Crystal record: Ag3Cd2BiO6 (C2/m)

The starting structure is a guess, made by putting other elements into another crystal's structure, and relaxing or resizing it with learned potentials.

Method
r2SCAN: meta-GGA DFT (our DFT code), gave the structure
PBEsol: plane-wave DFT (our DFT code), relaxed for itself
MACE-MPA-0: machine-learned potential, relaxed for itself

Computing times, on virtual CPUs of a shared AMD EPYC server
Method | k-points | One run
r2SCAN (our DFT code) | 6×6×5 | 90 s on 1 CPU
r2SCAN (VASP) | 6×6×5 | not given
PBEsol (our DFT code) | 6×6×5 | 57 s on 1 CPU
r2SCAN (our DFT code, second run) | 6×6×5 | 72 s on 1 CPU
v2-sregTM (VASP) | 6×6×5 | not given
MACE-MPA-0 | n/a | under 1 s on 1 CPU
One run is the wall time to compute the 12-atom cell from scratch, at fixed geometry with those k-points, plus any analysis of its bands, orbitals and charges, which differs between methods.

The density of states is a broadened average over interpolated bands, and can be 20% or more from the value at the Fermi level itself.

Structure
The crystal is monoclinic (C2/m). Its primitive cell in POSCAR format:
Ag3Cd2BiO6
1.0
2.9171 -5.0707 -0.0028
2.9171 5.0707 -0.0028
-2.0389 0 6.3691
O Ag Cd Bi
6 3 2 1
Direct
0.1291 0.1291 0.3251
0.8709 0.8709 0.6749
0.7474 0.4382 0.3249
0.2526 0.5618 0.6751
0.5618 0.2526 0.6751
0.4382 0.7474 0.3249
0 0 0
0.6506 0.3494 0
0.3494 0.6506 0
0.8331 0.1669 0.5
0.1669 0.8331 0.5
0.5 0.5 0.5

Properties
Property | r2SCAN | PBEsol | MACE-MPA-0
Formation energy (eV/atom) | −0.807 | −0.690 | −0.835
Volume per atom (Å³) | 15.70 | 15.53 | 16.65
Bulk modulus (GPa) | n/a | 101 | 83
Density of states within 0.4 eV of E_F (states/eV per atom) | 0.19 | 0.24 | n/a
Shear modulus (GPa) | n/a | 22 | 22
Debye temperature from elasticity (K) | n/a | 227 | 234
Highest phonon at Γ (cm⁻¹) | n/a | 556 | 521

It has no band gap in r2SCAN, and the states at the Fermi level are mainly Ag d and O p.

Stability
At 0 K, PBEsol finds no imaginary vibration at the zone centre.